Relaxed point defects in Y2HfO5 (Cmcm)

Each is one defect in a periodic cell, named by the atoms that it adds and removes. Nearby atoms may have rearranged, and its site needn't be the most stable one. Unless it was free, the lattice is the bulk crystal's, which may come from another functional.

Zr in place of one Y atom (Hf10O50Y19Zr, charge +1), loosely relaxed in r2SCAN:
80
Lattice="0 0 -10.8348 0 11.1871 0 10.2271 5.5936 0" pbc="T T T"
Zr 0.001 1.586 -10.146
Y 6.145 7.14 -10.123
Y 2.036 7.164 -10.118
Y 4.081 12.733 -10.124
Y 8.19 12.757 -10.119
O 1.944 2.258 -9.904
O 4.091 7.914 -9.875
O 8.283 7.851 -9.904
O -0.001 8.03 -9.883
O 6.135 13.508 -9.875
O 2.029 5.024 -9.553
O 6.125 5.038 -9.551
O 4.104 10.631 -9.551
O 8.198 10.618 -9.554
O 10.225 16.415 -9.513
O 0 2.895 -8.196
O 4.051 2.971 -8.162
O 6.175 8.564 -8.16
Hf 2.035 3.613 -8.121
Hf 6.122 3.612 -8.135
O 2.042 8.608 -8.136
Hf 4.101 9.207 -8.134
Hf 8.188 9.208 -8.122
Hf 0 9.251 -8.113
O 8.184 14.202 -8.136
O 2 5.043 -6.725
O 6.117 5.041 -6.719
O 4.109 10.636 -6.718
O 8.222 10.635 -6.723
O 10.226 16.246 -6.688
O 2.03 2.348 -6.376
O 4.1 7.928 -6.396
O 8.197 7.944 -6.375
O -0.001 7.962 -6.416
O 6.127 13.522 -6.396
Y 0.001 1.553 -6.116
Y 6.144 7.149 -6.138
Y 2.048 7.165 -6.146
Y 4.082 12.744 -6.14
Y 8.179 12.757 -6.145
Y 2.048 4.035 -4.699
Y 6.129 4.026 -4.708
Y 0.002 9.618 -4.693
Y 4.097 9.622 -4.707
Y 8.18 9.63 -4.695
O 4.084 3.246 -4.457
O 2.048 8.839 -4.469
O 6.143 8.84 -4.458
O 8.181 14.434 -4.468
O 0 3.239 -4.434
O 2.041 6.145 -4.134
O 6.155 6.137 -4.129
O 10.226 6.125 -4.055
O 4.073 11.732 -4.129
O 8.191 11.74 -4.133
Hf 0.001 1.994 -2.706
O 2.028 2.626 -2.694
Hf 2.047 7.577 -2.715
Hf 6.137 7.564 -2.712
O 0.001 8.241 -2.706
O 4.095 8.199 -2.706
O 8.198 8.218 -2.694
Hf 4.091 13.158 -2.711
Hf 8.183 13.17 -2.714
O 6.133 13.791 -2.707
O 2.023 6.148 -1.296
O 6.143 6.13 -1.299
O 4.084 11.724 -1.299
O 8.207 11.741 -1.296
O 10.222 6.209 -1.166
O 2.045 8.854 -0.957
O 8.184 14.45 -0.957
O 4.072 3.236 -0.944
O 6.154 8.828 -0.945
O 10.226 8.8 -0.865
Y 2.046 4.048 -0.733
Y 6.122 4.018 -0.723
Y 0.003 9.635 -0.711
Y 4.104 9.614 -0.723
Y 8.179 9.643 -0.734

Zr in place of one Y atom (Hf10O50Y19Zr, charge -1), loosely relaxed in r2SCAN:
80
Lattice="0 0 -10.8348 0 11.1871 0 10.2271 5.5936 0" pbc="T T T"
Y 6.177 7.14 -10.117
Y 2.056 7.156 -10.13
Y 4.048 12.734 -10.119
Y 8.172 12.748 -10.131
Zr -0.001 1.546 -9.919
O 1.946 2.308 -9.91
O -0.001 7.923 -9.898
O 4.114 7.92 -9.895
O 8.281 7.897 -9.907
O 6.112 13.512 -9.896
O 2.148 5.044 -9.578
O 6.127 5.03 -9.558
O 4.102 10.626 -9.558
O 8.082 10.637 -9.58
O 10.221 16.213 -9.572
O 4.077 2.959 -8.162
O 6.149 8.555 -8.161
O 10.226 8.847 -8.202
Hf 6.12 3.601 -8.144
Hf 2.038 3.66 -8.132
O 2.058 8.562 -8.142
Hf 4.105 9.197 -8.143
Hf 8.187 9.255 -8.131
O 8.166 14.152 -8.142
Hf 10.224 14.796 -8.134
O 6.111 5.033 -6.726
O 2.079 5.062 -6.713
O 4.114 10.628 -6.724
O 8.144 10.655 -6.711
O 10.221 16.134 -6.668
O 2.032 2.385 -6.375
O 0 7.885 -6.401
O 4.115 7.931 -6.39
O 8.195 7.978 -6.377
O 6.112 13.523 -6.389
Y 0.001 1.512 -6.314
Y 6.168 7.147 -6.162
Y 4.06 12.741 -6.161
Y 2.056 7.159 -6.144
Y 8.173 12.752 -6.143
Y 2.021 4.018 -4.697
Y 6.12 4.023 -4.711
Y 0 9.631 -4.675
Y 4.107 9.617 -4.709
Y 8.206 9.611 -4.695
O 4.08 3.239 -4.464
O 2.056 8.84 -4.472
O 6.148 8.831 -4.464
O 8.171 14.434 -4.472
O 0 3.258 -4.436
O 0 0.543 -4.116
O 2.059 6.14 -4.132
O 6.14 6.13 -4.143
O 4.089 11.724 -4.143
O 8.173 11.734 -4.133
Hf 0.002 1.96 -2.696
O 2.049 2.583 -2.71
Hf 2.046 7.566 -2.717
Hf 6.145 7.552 -2.718
O 0.001 8.173 -2.715
O 4.101 8.201 -2.715
O 8.178 8.175 -2.709
Hf 4.084 13.147 -2.718
Hf 8.183 13.16 -2.718
O 6.127 13.796 -2.717
O 2.055 6.145 -1.304
O 6.131 6.122 -1.301
O 4.094 11.717 -1.303
O 8.169 11.738 -1.305
O 0.004 0.638 -1.143
O 4.073 3.224 -0.958
O 0 3.307 -0.972
O 6.155 8.815 -0.956
O 2.05 8.854 -0.968
O 8.179 14.449 -0.97
Y 2.022 4.028 -0.748
Y 6.117 4.014 -0.732
Y 4.11 9.609 -0.733
Y 8.205 9.621 -0.749
Y 0.001 9.67 -0.739

Zr in place of one Y atom (Hf10O50Y19Zr, atomic moments summing to 0.6 μB), loosely relaxed in r2SCAN:
80
Lattice="0 0 -10.8348 0 11.1871 0 10.2271 5.5936 0" pbc="T T T"
Y 6.166 7.143 -10.118
Y 2.054 7.163 -10.128
Y 4.06 12.738 -10.119
Y 8.172 12.756 -10.128
Zr 0 1.559 -10.009
O 1.956 2.284 -9.886
O 4.107 7.922 -9.884
O 8.271 7.875 -9.883
O -0.001 7.951 -9.893
O 6.119 13.514 -9.885
O 2.103 5.047 -9.562
O 8.127 10.639 -9.562
O 6.127 5.038 -9.548
O 4.099 10.633 -9.548
O 10.223 16.262 -9.539
O 4.073 2.964 -8.155
O 0 3.173 -8.163
O 6.153 8.559 -8.154
Hf 6.124 3.607 -8.136
Hf 2.035 3.651 -8.123
O 2.052 8.57 -8.136
Hf 4.101 9.202 -8.135
Hf 8.19 9.244 -8.122
O 8.174 14.163 -8.136
Hf 10.225 14.802 -8.127
O 6.121 5.042 -6.72
O 2.062 5.063 -6.713
O 0 10.597 -6.691
O 4.105 10.636 -6.72
O 8.163 10.657 -6.713
O 2.036 2.364 -6.383
O -0.001 7.919 -6.394
O 4.106 7.934 -6.385
O 8.191 7.957 -6.383
O 6.12 13.527 -6.384
Y -0.001 1.542 -6.236
Y 2.053 7.168 -6.133
Y 6.154 7.153 -6.145
Y 4.073 12.747 -6.144
Y 8.174 12.761 -6.132
Y 2.034 4.027 -4.702
Y 6.126 4.027 -4.707
Y 0 9.624 -4.695
Y 4.102 9.622 -4.707
Y 8.193 9.62 -4.701
O 4.082 3.248 -4.456
O 2.052 8.847 -4.461
O 6.146 8.84 -4.457
O 8.176 14.441 -4.461
O 0 3.241 -4.441
O 0 0.544 -4.1
O 2.046 6.141 -4.125
O 6.147 6.136 -4.131
O 4.08 11.73 -4.131
O 8.185 11.734 -4.125
Hf 0.001 1.973 -2.692
O 2.036 2.613 -2.702
Hf 2.045 7.573 -2.712
Hf 6.144 7.563 -2.711
O 0 8.211 -2.708
O 4.099 8.203 -2.707
O 8.191 8.206 -2.702
Hf 4.084 13.157 -2.711
Hf 8.184 13.167 -2.712
O 6.128 13.795 -2.707
O 2.036 6.141 -1.301
O 6.137 6.129 -1.3
O 4.089 11.722 -1.3
O 8.191 11.734 -1.301
O 0.001 0.619 -1.152
O 4.074 3.235 -0.951
O 2.046 8.855 -0.963
O 8.182 14.448 -0.963
O 0.001 3.253 -0.909
O 6.154 8.828 -0.949
Y 2.03 4.03 -0.724
Y 6.124 4.02 -0.721
Y 4.103 9.614 -0.721
Y 8.198 9.624 -0.725
Y 0 9.651 -0.71

Zr in place of one Y atom (Hf10O50Y19Zr, charge +1), relaxed in HSE06:
80
Lattice="0 0 -10.8348 0 11.1871 0 10.2271 5.5936 0" pbc="T T T"
Zr 0 1.587 -10.148
Y 6.147 7.136 -10.128
Y 2.04 7.162 -10.122
Y 4.08 12.729 -10.128
Y 8.186 12.755 -10.122
O 1.943 2.255 -9.907
O 8.284 7.849 -9.906
O 4.093 7.916 -9.879
O -0.001 8.036 -9.889
O 6.133 13.51 -9.879
O 2.034 5.023 -9.557
O 6.127 5.036 -9.555
O 4.101 10.63 -9.554
O 8.193 10.616 -9.556
O 0 10.823 -9.513
O 0 2.89 -8.194
O 4.053 2.963 -8.16
O 6.174 8.557 -8.159
Hf 2.036 3.612 -8.122
Hf 6.127 3.614 -8.136
O 2.041 8.6 -8.136
Hf 4.098 9.207 -8.135
Hf 8.189 9.205 -8.122
Hf -0.001 9.251 -8.108
O 8.186 14.195 -8.136
O 2.009 5.04 -6.724
O 6.12 5.04 -6.715
O 4.106 10.633 -6.715
O 8.215 10.634 -6.724
O 0 10.653 -6.681
O 2.032 2.35 -6.37
O 4.099 7.929 -6.393
O 8.196 7.944 -6.37
O 0 7.962 -6.41
O 6.128 13.523 -6.393
Y 0.001 1.555 -6.117
Y 6.144 7.146 -6.135
Y 2.047 7.16 -6.141
Y 4.082 12.739 -6.136
Y 8.179 12.754 -6.142
Y 2.048 4.039 -4.703
Y 6.13 4.03 -4.71
Y 0 9.619 -4.691
Y 4.096 9.624 -4.71
Y 8.179 9.634 -4.703
O 4.085 3.246 -4.462
O 2.047 8.837 -4.472
O 6.142 8.84 -4.462
O 8.18 14.431 -4.472
O 0 3.242 -4.441
O 0 0.535 -4.062
O 2.043 6.146 -4.134
O 6.152 6.139 -4.131
O 4.075 11.732 -4.132
O 8.187 11.74 -4.135
Hf 0.001 1.997 -2.712
O 2.028 2.636 -2.697
Hf 2.047 7.575 -2.713
Hf 6.137 7.564 -2.711
O 0 8.245 -2.702
O 4.095 8.205 -2.706
O 8.199 8.23 -2.697
Hf 4.091 13.156 -2.712
Hf 8.181 13.168 -2.713
O 6.132 13.797 -2.707
O 2.025 6.145 -1.292
O 6.14 6.132 -1.298
O 4.086 11.725 -1.298
O 8.203 11.739 -1.292
O -0.001 0.623 -1.162
O 2.041 8.853 -0.953
O 8.187 14.447 -0.954
O 0 3.203 -0.864
O 4.074 3.235 -0.941
O 6.153 8.829 -0.94
Y 2.046 4.045 -0.727
Y 6.127 4.023 -0.72
Y 0.001 9.645 -0.71
Y 4.1 9.617 -0.719
Y 8.181 9.639 -0.727

Zr in place of one Y atom (Hf10O50Y19Zr, atomic moments summing to 0.6 μB), relaxed in HSE06:
80
Lattice="0 0 -10.8348 0 11.1871 0 10.2271 5.5936 0" pbc="T T T"
Y 6.161 7.143 -10.122
Y 2.052 7.159 -10.129
Y 4.066 12.737 -10.122
Y 8.175 12.752 -10.129
Zr 0 1.557 -10.03
O 1.954 2.284 -9.892
O 0 7.95 -9.889
O 4.104 7.925 -9.888
O 8.273 7.876 -9.89
O 6.123 13.519 -9.889
O 2.089 5.041 -9.564
O 6.132 5.039 -9.551
O 4.095 10.633 -9.55
O 8.137 10.634 -9.564
O 10.226 16.26 -9.536
O 4.075 2.958 -8.153
O -0.001 3.143 -8.153
O 6.151 8.552 -8.152
Hf 2.033 3.647 -8.122
Hf 6.126 3.609 -8.135
O 2.051 8.565 -8.134
Hf 4.099 9.202 -8.135
Hf 8.191 9.24 -8.122
O 8.175 14.159 -8.134
Hf 10.226 14.803 -8.124
O 6.126 5.042 -6.717
O 2.06 5.057 -6.709
O 0 10.603 -6.686
O 4.101 10.636 -6.716
O 8.166 10.651 -6.709
O 2.034 2.358 -6.379
O 0 7.921 -6.386
O 4.104 7.936 -6.38
O 8.193 7.951 -6.379
O 6.123 13.53 -6.38
Y 0 1.539 -6.215
Y 2.051 7.162 -6.13
Y 6.15 7.151 -6.141
Y 4.077 12.744 -6.142
Y 8.176 12.755 -6.13
Y 2.034 4.029 -4.702
Y 6.127 4.03 -4.71
Y 0 9.628 -4.694
Y 4.1 9.624 -4.71
Y 8.193 9.622 -4.702
O 4.083 3.245 -4.462
O 2.051 8.844 -4.466
O 6.144 8.839 -4.462
O 8.176 14.438 -4.466
O 0 3.252 -4.444
O 0 0.543 -4.097
O 2.043 6.142 -4.127
O 6.143 6.138 -4.134
O 4.083 11.731 -4.134
O 8.185 11.736 -4.127
Hf 0.001 1.978 -2.697
O 2.04 2.615 -2.705
Hf 2.043 7.575 -2.711
Hf 6.141 7.563 -2.711
O 0 8.22 -2.709
O 4.098 8.211 -2.708
O 8.187 8.209 -2.704
Hf 4.087 13.156 -2.711
Hf 8.185 13.168 -2.712
O 6.13 13.804 -2.709
O 2.037 6.144 -1.297
O 6.136 6.131 -1.296
O 4.091 11.724 -1.296
O 8.189 11.738 -1.297
O 0.002 0.615 -1.167
O 2.046 8.854 -0.957
O 8.182 14.447 -0.957
O 4.075 3.233 -0.947
O 0 3.278 -0.933
O 6.152 8.826 -0.946
Y 2.03 4.036 -0.727
Y 6.125 4.023 -0.718
Y 4.102 9.617 -0.718
Y 8.197 9.629 -0.727
Y 0 9.655 -0.7

Zr in place of one Y atom (Hf10O50Y19Zr, charge -1), loosely relaxed in HSE06:
80
Lattice="0 0 -10.8348 0 11.1871 0 10.2271 5.5936 0" pbc="T T T"
Y 6.181 7.143 -10.125
Y 2.053 7.155 -10.141
Y 4.045 12.738 -10.127
Y 8.174 12.748 -10.142
O 1.923 2.311 -9.908
O -0.001 7.909 -9.892
O 4.115 7.923 -9.896
O 8.304 7.903 -9.905
O 6.112 13.515 -9.898
Zr 0.001 1.529 -9.811
O 2.135 5.045 -9.578
O 6.13 5.034 -9.558
O 4.097 10.629 -9.558
O 8.091 10.638 -9.578
O 10.225 16.183 -9.575
O 4.08 2.951 -8.162
O -0.001 3.259 -8.204
O 6.146 8.545 -8.161
Hf 6.126 3.603 -8.143
Hf 2.037 3.666 -8.129
O 2.059 8.552 -8.14
Hf 4.099 9.198 -8.143
Hf 8.188 9.26 -8.128
O 8.166 14.145 -8.141
Hf 10.225 14.783 -8.131
O 6.121 5.034 -6.726
O 2.087 5.06 -6.709
O 4.107 10.63 -6.725
O 8.141 10.653 -6.708
O 10.225 16.111 -6.654
O 2.024 2.382 -6.371
O 0 7.862 -6.402
O 4.114 7.934 -6.389
O 8.203 7.973 -6.373
O 6.113 13.526 -6.389
Y 0.001 1.487 -6.342
Y 6.168 7.15 -6.154
Y 4.058 12.745 -6.154
Y 2.054 7.154 -6.13
Y 8.173 12.748 -6.13
Y 2.019 4.008 -4.698
Y 6.121 4.02 -4.719
Y 0 9.632 -4.666
Y 4.106 9.614 -4.717
Y 8.209 9.601 -4.697
O 4.086 3.232 -4.47
O 2.057 8.838 -4.467
O 6.142 8.824 -4.47
O 8.17 14.432 -4.468
O 0 3.29 -4.397
O 0 0.53 -4.1
O 2.06 6.137 -4.129
O 6.125 6.125 -4.146
O 4.1 11.72 -4.147
O 8.166 11.73 -4.13
Hf 0.001 1.971 -2.688
O 2.074 2.57 -2.719
Hf 6.142 7.547 -2.719
Hf 2.049 7.565 -2.717
O 0.001 8.183 -2.718
O 4.097 8.211 -2.715
O 8.154 8.162 -2.718
Hf 4.085 13.141 -2.72
Hf 8.18 13.159 -2.718
O 6.13 13.804 -2.716
O 2.079 6.148 -1.302
O 6.127 6.119 -1.297
O 4.1 11.713 -1.298
O 8.15 11.742 -1.303
O 0 3.447 -1.15
O 0.003 0.655 -1.134
O 4.075 3.218 -0.955
O 6.152 8.809 -0.954
O 2.046 8.859 -0.971
O 8.181 14.453 -0.972
Y 2.019 4.03 -0.751
Y 8.208 9.623 -0.751
Y 6.118 4.012 -0.726
Y 4.109 9.606 -0.726
Y 0.001 9.694 -0.741

One interstitial Cu atom (CuHf10O50Y20, charge +1), loosely relaxed in r2SCAN:
81
Lattice="0 0 -10.8348 0 11.1871 0 10.2271 5.5936 0" pbc="T T T"
Y 10.192 7.148 -10.15
Y 4.089 12.736 -10.153
Y 2.049 7.153 -10.13
Y 6.13 7.153 -10.128
Y 8.214 12.741 -10.149
O 2.032 2.327 -9.902
O 0.013 7.944 -9.886
O 4.09 7.935 -9.871
O 8.166 7.944 -9.884
O 6.147 13.51 -9.898
O 2.002 5.03 -9.555
O 6.178 5.029 -9.556
O -0.001 10.646 -9.564
O 4.085 10.642 -9.571
O 8.175 10.645 -9.563
O 4.089 2.954 -8.185
Hf 6.176 3.549 -8.209
Hf 2.001 3.551 -8.207
O 10.222 8.582 -8.153
O 8.185 14.175 -8.153
O 2.046 8.599 -8.133
O 6.134 8.6 -8.132
Hf 0.014 9.228 -8.142
Hf 4.089 9.237 -8.136
Hf 8.164 9.228 -8.139
Cu 4.091 5.093 -6.861
O 2.242 5.09 -6.769
O 5.939 5.093 -6.77
O 4.092 10.677 -6.73
O 8.197 10.662 -6.727
O 10.213 16.253 -6.728
O 2.039 2.394 -6.396
O 4.088 7.989 -6.368
O 8.186 7.953 -6.392
O 10.22 13.547 -6.392
O 6.138 13.584 -6.397
Y 4.089 12.775 -6.155
Y 2.037 7.238 -6.12
Y 6.142 7.24 -6.117
Y 10.223 7.174 -6.145
Y 8.181 12.769 -6.146
Y 2.039 4.035 -4.672
Y 6.141 4.034 -4.674
Y 8.189 9.646 -4.711
Y 4.09 9.657 -4.705
Y 10.218 15.241 -4.709
O 0 3.27 -4.473
O 4.091 3.275 -4.461
O 2.042 8.869 -4.468
O 6.137 8.87 -4.467
O 8.18 14.459 -4.474
O 6.183 6.15 -4.153
O 1.992 6.153 -4.154
O 4.087 11.764 -4.15
O 0.002 0.564 -4.144
O 8.175 11.75 -4.147
O 2.043 2.633 -2.729
Hf 2.044 7.575 -2.721
Hf 6.135 7.575 -2.723
Hf 10.212 7.58 -2.726
O 0.001 8.217 -2.724
O 4.089 8.209 -2.731
O 8.177 8.217 -2.723
Hf 4.092 13.174 -2.721
Hf 8.196 13.172 -2.729
O 6.137 13.819 -2.727
O 2.062 6.141 -1.311
O 6.12 6.142 -1.312
O 10.216 6.141 -1.319
O 4.094 11.724 -1.326
O 8.194 11.735 -1.32
O 4.09 3.245 -0.965
O 2.044 8.836 -0.971
O 6.137 8.835 -0.972
O 10.226 8.843 -0.974
O 8.18 14.436 -0.976
Y 2.04 4.04 -0.754
Y 6.139 4.042 -0.75
Y 0 9.627 -0.737
Y 4.09 9.61 -0.737
Y 8.181 9.627 -0.738

One interstitial Cu atom (CuHf10O50Y20, charge +3), loosely relaxed in r2SCAN:
81
Lattice="0 0 -10.8348 0 11.1871 0 10.2271 5.5936 0" pbc="T T T"
Y 2.038 7.121 -10.153
Y 0.01 1.619 -10.144
Y 6.16 7.152 -10.148
Y 8.142 12.745 -10.148
Y 4.065 12.807 -10.142
O 2.037 2.367 -9.882
O 8.183 7.927 -9.859
O 4.094 7.994 -9.89
O 6.119 13.521 -9.86
O 10.208 13.588 -9.892
O 2.036 5.048 -9.565
O 6.142 5.052 -9.553
O 8.165 10.647 -9.553
O 0.601 10.682 -9.367
O 3.472 10.681 -9.369
O 0.002 2.988 -8.129
O 4.073 2.992 -8.129
Hf 6.104 3.638 -8.129
Hf 2.037 3.657 -8.129
O 2.035 8.346 -8.129
O 6.102 8.643 -8.13
Hf 4.088 9.027 -8.13
Hf 8.199 9.233 -8.129
Cu 2.037 10.876 -8.129
O 8.199 14.23 -8.129
Hf 10.214 14.619 -8.129
O 0.601 10.683 -6.891
O 3.474 10.682 -6.892
O 2.036 5.049 -6.694
O 6.143 5.053 -6.705
O 8.165 10.647 -6.705
O 2.037 2.368 -6.377
O 8.183 7.927 -6.4
O 4.094 7.994 -6.369
O 6.119 13.521 -6.398
O 10.208 13.588 -6.367
Y 0.011 1.62 -6.114
Y 2.038 7.122 -6.106
Y 6.16 7.153 -6.111
Y 8.142 12.746 -6.111
Y 4.064 12.807 -6.116
Y 2.037 4.015 -4.673
Y 6.129 4.037 -4.69
Y 8.173 9.631 -4.69
Y 0.021 9.593 -4.639
Y 4.056 9.595 -4.641
O 4.084 3.215 -4.455
O 2.039 8.805 -4.451
O 10.218 8.808 -4.454
O 6.119 8.853 -4.47
O 8.185 14.447 -4.469
O 10.163 6.104 -4.166
O 4.138 11.699 -4.166
O 2.038 6.116 -4.114
O 6.118 6.147 -4.124
O 8.184 11.741 -4.124
O 2.037 2.536 -2.712
Hf 2.039 7.541 -2.712
Hf 10.204 7.532 -2.712
Hf 6.156 7.573 -2.712
O 8.172 8.194 -2.711
O 0.005 8.263 -2.711
O 4.073 8.263 -2.711
Hf 4.098 13.125 -2.713
Hf 8.148 13.167 -2.712
O 6.131 13.785 -2.712
O 2.038 6.115 -1.31
O 6.117 6.147 -1.3
O 10.164 6.104 -1.258
O 4.139 11.7 -1.257
O 8.185 11.741 -1.3
O 4.084 3.214 -0.969
O 2.039 8.805 -0.972
O 10.218 8.808 -0.97
O 6.118 8.853 -0.954
O 8.185 14.447 -0.955
Y 2.037 4.015 -0.752
Y 0.021 9.594 -0.784
Y 4.055 9.596 -0.782
Y 6.13 4.038 -0.734
Y 8.173 9.632 -0.733

One interstitial Cu atom (CuHf10O50Y20, charge -1), loosely relaxed in r2SCAN:
81
Lattice="0 0 -10.8348 0 11.1871 0 10.2271 5.5936 0" pbc="T T T"
Y 2.095 7.145 -10.072
Y 6.065 7.144 -10.071
Y 10.19 7.148 -10.118
Y 8.192 12.745 -10.117
Y 4.08 12.789 -10.107
O 4.079 8.114 -9.991
O 2.014 2.337 -9.876
O 0.023 7.931 -9.878
O 8.135 7.934 -9.878
O 6.141 13.53 -9.875
O 1.787 5.012 -9.568
O 6.396 5.013 -9.574
O 8.173 10.642 -9.542
O 4.079 10.705 -9.532
O 10.219 16.231 -9.543
O 4.076 3.008 -8.128
Hf 1.971 3.618 -8.127
Hf 6.183 3.63 -8.127
Cu 4.093 5.888 -8.128
O 10.181 8.517 -8.128
O 2.041 8.639 -8.129
O 6.118 8.647 -8.129
Hf 0.009 9.209 -8.126
Hf 8.148 9.212 -8.127
Hf 4.08 9.251 -8.126
O 8.205 14.113 -8.129
O 1.782 5.012 -6.687
O 6.401 5.014 -6.681
O 8.172 10.642 -6.713
O 4.079 10.708 -6.724
O 10.218 16.233 -6.712
O 2.014 2.337 -6.379
O 0.023 7.93 -6.378
O 8.135 7.934 -6.378
O 6.142 13.529 -6.381
O 4.079 8.114 -6.264
Y 2.096 7.145 -6.184
Y 6.064 7.145 -6.186
Y 10.19 7.149 -6.137
Y 8.193 12.747 -6.139
Y 4.08 12.79 -6.148
Y 2.004 4.036 -4.698
Y 6.156 4.037 -4.697
Y 0.008 9.611 -4.71
Y 8.152 9.612 -4.709
Y 4.079 9.673 -4.679
O 4.08 3.307 -4.468
O 10.195 8.829 -4.452
O 2.037 8.868 -4.432
O 6.122 8.868 -4.433
O 8.192 14.423 -4.45
O 2.088 6.148 -4.14
O 6.068 6.149 -4.14
O 10.208 6.126 -4.124
O 8.177 11.721 -4.125
O 4.079 11.797 -4.124
O 2.023 2.629 -2.711
Hf 2.056 7.575 -2.71
Hf 6.103 7.576 -2.711
Hf 10.2 7.559 -2.711
O 4.08 8.23 -2.711
O 8.164 8.177 -2.71
Hf 4.08 13.216 -2.711
Hf 8.187 13.151 -2.711
O 6.136 13.816 -2.71
O 10.222 13.768 -2.711
O 2.085 6.148 -1.282
O 6.069 6.149 -1.282
O 10.206 6.127 -1.297
O 8.175 11.721 -1.297
O 4.079 11.797 -1.297
O 4.079 3.307 -0.953
O 10.195 8.828 -0.97
O 2.037 8.868 -0.988
O 6.123 8.868 -0.987
O 8.193 14.422 -0.97
Y 2.004 4.037 -0.723
Y 6.156 4.038 -0.724
Y 0.008 9.612 -0.713
Y 8.152 9.613 -0.712
Y 4.08 9.673 -0.743

One interstitial Cu atom (CuHf10O50Y20, atomic moments summing to 0.6 μB), loosely relaxed in r2SCAN:
81
Lattice="0 0 -10.8348 0 11.1871 0 10.2271 5.5936 0" pbc="T T T"
Y 2.093 7.129 -10.067
Y 6.086 7.13 -10.068
Y 10.19 7.144 -10.136
Y 4.089 12.745 -10.141
Y 8.214 12.738 -10.136
O 2.029 2.315 -9.893
O 0.03 7.928 -9.873
O 8.148 7.928 -9.874
O 4.089 8.041 -9.95
O 6.149 13.504 -9.893
O 1.867 4.996 -9.567
O 6.314 4.997 -9.567
O 8.185 10.64 -9.551
O 10.221 16.233 -9.551
O 4.09 10.667 -9.544
O 4.089 2.952 -8.175
Hf 2.007 3.559 -8.177
Hf 6.169 3.561 -8.176
O 10.21 8.549 -8.134
O 2.047 8.63 -8.119
O 6.132 8.63 -8.12
Hf 0.013 9.216 -8.135
Hf 4.089 9.235 -8.13
Hf 8.165 9.216 -8.135
O 8.195 14.144 -8.133
Cu 4.091 5.642 -7.585
O 2.247 5.047 -6.759
O 5.937 5.048 -6.757
O 8.211 10.643 -6.716
O 4.09 10.681 -6.722
O 10.196 16.236 -6.714
O 2.029 2.356 -6.391
O 0.01 7.936 -6.383
O 8.168 7.937 -6.382
O 6.148 13.544 -6.391
O 4.089 8.053 -6.289
Y 4.089 12.771 -6.157
Y 2.068 7.201 -6.137
Y 6.112 7.203 -6.136
Y 10.212 7.155 -6.141
Y 8.193 12.749 -6.141
Y 2.048 4.036 -4.709
Y 6.131 4.036 -4.708
Y -0.001 9.625 -4.7
Y 8.181 9.626 -4.701
Y 4.09 9.662 -4.68
O 0.001 3.254 -4.473
O 4.09 3.277 -4.467
O 8.179 14.442 -4.472
O 2.043 8.863 -4.443
O 6.137 8.863 -4.443
O 0.001 0.547 -4.135
O 2.01 6.144 -4.144
O 6.17 6.144 -4.144
O 8.177 11.734 -4.135
O 4.088 11.777 -4.143
O 2.041 2.628 -2.726
Hf 2.049 7.566 -2.704
Hf 6.131 7.567 -2.704
Hf 10.219 7.568 -2.72
O 4.09 8.204 -2.719
O 8.182 8.197 -2.717
Hf 4.09 13.188 -2.717
Hf 8.188 13.161 -2.72
O 6.138 13.816 -2.726
O 10.224 13.788 -2.717
O 2.089 6.141 -1.284
O 6.091 6.142 -1.284
O 10.222 6.13 -1.31
O 4.09 11.748 -1.319
O 8.184 11.723 -1.31
O 4.09 3.267 -0.96
O 2.044 8.843 -0.976
O 6.135 8.843 -0.977
O 10.213 8.83 -0.971
O 8.194 14.424 -0.971
Y 2.025 4.032 -0.745
Y 6.154 4.032 -0.745
Y 0.013 9.613 -0.721
Y 4.089 9.631 -0.735
Y 8.167 9.612 -0.721

One interstitial Cu atom (CuHf10O50Y20, charge +2, atomic moments summing to 1 μB), loosely relaxed in r2SCAN:
81
Lattice="0 0 -10.8348 0 11.1871 0 10.2271 5.5936 0" pbc="T T T"
Y 0.005 1.593 -10.139
Y 2.037 7.125 -10.142
Y 6.151 7.149 -10.141
Y 8.15 12.743 -10.141
Y 4.07 12.78 -10.139
O 2.037 2.349 -9.879
O 8.181 7.926 -9.864
O 4.093 7.968 -9.882
O 6.122 13.52 -9.865
O 10.208 13.562 -9.883
O 2.037 5.042 -9.559
O 6.142 5.048 -9.551
O 8.162 10.642 -9.55
O 0.476 10.665 -9.422
O 3.598 10.666 -9.422
O 0.001 2.983 -8.129
O 4.074 2.985 -8.129
Hf 2.037 3.641 -8.129
Hf 6.107 3.629 -8.13
O 2.037 8.391 -8.129
O 6.114 8.625 -8.129
Hf 4.092 9.066 -8.129
Hf 8.195 9.223 -8.129
Cu 2.036 10.92 -8.129
O 8.189 14.217 -8.129
Hf 10.209 14.659 -8.129
O 0.475 10.665 -6.837
O 3.598 10.666 -6.836
O 2.036 5.042 -6.699
O 6.142 5.048 -6.708
O 8.162 10.642 -6.708
O 2.037 2.349 -6.38
O 8.181 7.926 -6.394
O 4.093 7.967 -6.376
O 6.122 13.52 -6.394
O 10.208 13.562 -6.376
Y 0.005 1.593 -6.119
Y 2.037 7.125 -6.116
Y 6.151 7.149 -6.117
Y 8.15 12.743 -6.117
Y 4.07 12.78 -6.12
Y 2.038 4.014 -4.682
Y 6.13 4.039 -4.693
Y 0.024 9.612 -4.682
Y 4.052 9.612 -4.681
Y 8.173 9.633 -4.692
O 4.086 3.226 -4.455
O 2.038 8.811 -4.459
O 10.217 8.819 -4.455
O 6.115 8.854 -4.475
O 8.188 14.448 -4.475
O 10.161 6.116 -4.151
O 4.141 11.71 -4.151
O 2.038 6.119 -4.116
O 6.116 6.149 -4.123
O 8.188 11.743 -4.123
O 2.038 2.554 -2.712
Hf 10.203 7.544 -2.712
Hf 2.039 7.551 -2.712
Hf 6.132 7.578 -2.712
O 8.164 8.205 -2.712
O 0.005 8.258 -2.712
O 4.072 8.256 -2.712
Hf 4.101 13.138 -2.712
Hf 8.172 13.173 -2.712
O 6.14 13.798 -2.712
O 2.038 6.119 -1.307
O 6.115 6.149 -1.3
O 10.161 6.116 -1.272
O 4.141 11.71 -1.273
O 8.188 11.743 -1.301
O 4.086 3.226 -0.969
O 2.038 8.811 -0.966
O 10.217 8.819 -0.969
O 6.115 8.854 -0.949
O 8.188 14.448 -0.949
Y 2.038 4.014 -0.742
Y 6.13 4.039 -0.731
Y 0.024 9.612 -0.742
Y 4.052 9.612 -0.742
Y 8.173 9.633 -0.732
